Relaxed structures from a DFT study of Ru(cymene)(tmm) adsorbed on Ru(0001) precovered with 5.0 H per nm²

They can include metastable forms and reference structures, such as a clean host or a free molecule. Learned potentials proposed many of the starting structures, and made any amorphous part.

A slab (H8Ru100), relaxed in rev-vdW-DF2 with the first 50 atoms held:
108
Lattice="13.5531 0 0 -6.7765 11.7373 0 0 0 27.5" pbc="T T F"
Ru 0 1.565 6
Ru 2.711 1.565 6
Ru 5.421 1.565 6
Ru 8.132 1.565 6
Ru 10.842 1.565 6
Ru -1.355 3.912 6
Ru 1.355 3.912 6
Ru 4.066 3.912 6
Ru 6.777 3.912 6
Ru 9.487 3.912 6
Ru -2.711 6.26 6
Ru 0 6.26 6
Ru 2.711 6.26 6
Ru 5.421 6.26 6
Ru 8.132 6.26 6
Ru -4.066 8.607 6
Ru -1.355 8.607 6
Ru 1.355 8.607 6
Ru 4.066 8.607 6
Ru 6.776 8.607 6
Ru -5.421 10.955 6
Ru -2.711 10.955 6
Ru 0 10.955 6
Ru 2.711 10.955 6
Ru 5.421 10.955 6
Ru 1.355 0.782 8.138
Ru 4.066 0.782 8.138
Ru 6.777 0.782 8.138
Ru 9.487 0.782 8.138
Ru 12.198 0.782 8.138
Ru 0 3.13 8.138
Ru 2.711 3.13 8.138
Ru 5.421 3.13 8.138
Ru 8.132 3.13 8.138
Ru 10.843 3.13 8.138
Ru -1.355 5.477 8.138
Ru 1.355 5.477 8.138
Ru 4.066 5.477 8.138
Ru 6.777 5.477 8.138
Ru 9.487 5.477 8.138
Ru -2.711 7.825 8.138
Ru 0 7.825 8.138
Ru 2.711 7.825 8.138
Ru 5.421 7.825 8.138
Ru 8.132 7.825 8.138
Ru -4.066 10.172 8.138
Ru -1.355 10.172 8.138
Ru 1.355 10.172 8.138
Ru 4.066 10.172 8.138
Ru 6.777 10.172 8.138
Ru -0.002 1.567 10.25
Ru 2.711 1.558 10.269
Ru 5.426 1.566 10.265
Ru 8.124 1.565 10.265
Ru 10.84 1.565 10.277
Ru -1.356 3.916 10.277
Ru 1.356 3.91 10.28
Ru 4.067 3.909 10.268
Ru 6.778 3.913 10.273
Ru 9.487 3.912 10.269
Ru -2.715 6.26 10.255
Ru -0.003 6.255 10.265
Ru 2.715 6.262 10.273
Ru 5.426 6.256 10.262
Ru 8.13 6.258 10.273
Ru -4.063 8.604 10.271
Ru -1.355 8.605 10.279
Ru 1.355 8.608 10.268
Ru 4.065 8.603 10.273
Ru 6.781 8.61 10.267
Ru -5.42 10.961 10.263
Ru -2.712 10.956 10.279
Ru 0.003 10.955 10.27
Ru 2.715 10.96 10.262
Ru 5.423 10.954 10.282
Ru 1.335 0.798 12.345
Ru 6.77 0.79 12.334
Ru 9.467 0.799 12.35
Ru 5.436 3.126 12.334
Ru 8.136 3.129 12.332
Ru 10.835 3.136 12.336
Ru -1.377 5.491 12.349
Ru 6.792 5.469 12.335
Ru 9.483 5.476 12.331
Ru 8.133 7.808 12.336
Ru 1.371 10.168 12.348
Ru 4.086 0.807 12.356
Ru 12.208 0.806 12.353
Ru -0.014 3.108 12.353
Ru 2.728 3.113 12.353
Ru 1.346 5.485 12.375
Ru 4.083 5.464 12.373
Ru -2.718 7.797 12.353
Ru 0.024 7.81 12.351
Ru 2.689 7.837 12.355
Ru 5.44 7.818 12.372
Ru -4.083 10.161 12.375
Ru -1.339 10.178 12.376
Ru 4.054 10.176 12.375
Ru 6.8 10.164 12.353
H 2.688 0.014 13.407
H 10.818 0.02 13.417
H -0.031 4.702 13.415
H 2.733 4.678 13.42
H 4.096 7.028 13.416
H -2.733 9.379 13.414
H 0.025 9.403 13.43
H 5.445 9.379 13.42
